Relaxed surfaces of TeSiAl2 (I-42d)

Miller indices refer to the conventional cell with roughly a = 5.9 Å, c = 11.5 Å. A slab's termination, or an adsorbate's site, needn't be the most stable one. Unless it was free, the lattice is the bulk crystal's, which may come from another functional.

A (101) slab (12 Al, 6 Si and 6 Te atoms), relaxed in r2SCAN+rVV10 with the first 10 atoms held:
24
Lattice="5.9413 0 0 -2.9707 6.6427 0 0 0 29.2969" pbc="T T F"
Al 1.485 6.099 11.539
Te 2.971 3.986 12.444
Al 1.216 1.993 13.108
Te 2.971 0 13.773
Al -1.485 4.529 14.678
Si 0 2.657 15.101
Al 4.726 0.664 15.765
Si 2.971 5.314 16.43
Al 1.485 3.442 16.853
Te 2.971 1.329 17.758
Te 0.117 0.012 7.074
Te 3.075 2.616 8.326
Al 1.792 4.925 8.405
Al 1.482 0.625 9.245
Si -0.083 5.329 9.843
Al -1.232 3.241 10.368
Si 0.035 1.3 11.12
Al -1.764 5.997 18.404
Te 0.009 3.964 19.165
Al 4.342 1.876 20.06
Si 2.855 6.58 20.404
Al 2.149 4.283 20.839
Al 1.597 1.23 21.422
Si 3.301 2.645 22.168

A (102) slab (20 Al, 10 Si and 10 Te atoms), relaxed in r2SCAN+rVV10:
40
Lattice="5.9413 0 0 0 16.8048 0 0 0 23.0437" pbc="T T F"
Si 0.25 4.284 6.988
Si 0.088 8.455 6.957
Te 0.014 0.044 7.228
Te 5.905 12.591 7.207
Al 5.081 6.366 7.679
Al 4.901 2.479 7.793
Al 4.672 10.182 7.916
Al 4.595 14.706 8.006
Al 1.297 8.573 9.045
Al 1.023 4.274 9.302
Te 2.871 6.316 9.352
Si 2.806 10.462 9.411
Al 1.605 12.562 9.376
Te 2.841 2.134 9.463
Si 2.765 14.696 9.501
Al 1.359 16.666 9.626
Al 4.322 14.866 11.401
Al 4.639 2.101 11.522
Si 5.838 4.218 11.476
Te 5.842 8.41 11.509
Al 4.041 10.503 11.522
Te 5.842 12.596 11.535
Al 4.322 6.14 11.643
Si 5.838 16.788 11.568
Al 1.359 4.34 13.417
Si 2.765 6.31 13.543
Te 2.841 2.067 13.581
Si 2.806 10.544 13.632
Al 1.605 8.444 13.668
Te 2.871 14.69 13.692
Al 1.023 16.732 13.741
Al 1.297 12.433 13.999
Al 4.595 6.3 15.038
Al 4.672 10.824 15.128
Al 4.901 1.723 15.251
Al 5.081 14.64 15.365
Te 0.014 4.157 15.816
Te 5.905 8.415 15.837
Si 0.088 12.551 16.086
Si 0.25 16.722 16.055

A (211) slab (16 Al, 8 Si and 8 Te atoms), relaxed in r2SCAN+rVV10 with the first 13 atoms held:
32
Lattice="7.2767 0 0 0.0002 11.1153 0 0 0 24.0726" pbc="T T F"
Al 4.961 10.105 10.165
Te 6.064 5.558 10.371
Al 3.528 6.424 10.931
Te 4.851 1.588 11.02
Al 2.316 2.598 11.226
Si 3.639 8.733 11.668
Al 1.323 9.455 11.757
Si 2.426 4.764 12.316
Al 0.11 5.342 12.758
Te 1.213 0.794 12.964
Al 5.954 1.66 13.524
Te 0 7.94 13.613
Al 4.741 8.95 13.819
Si 4.676 2.473 7.004
Te 3.938 11.04 7.7
Al 2.796 3.576 8.051
Te 2.692 6.305 8.26
Al 1.521 0.167 8.705
Al 5.943 3.04 9.048
Si 1.007 2.446 9.139
Al 0.483 7.261 9.258
Si 0.047 9.572 9.63
Si 6.097 3.988 14.344
Al 3.755 4.723 14.413
Si 4.706 0.046 14.895
Al 2.333 0.454 15.574
Te 3.87 7.136 15.623
Al 0.506 4.972 15.874
Al 1.274 7.675 16.056
Te 2.474 3.193 16.327
Al 6.56 10.552 16.276
Si 1.327 9.939 17.21
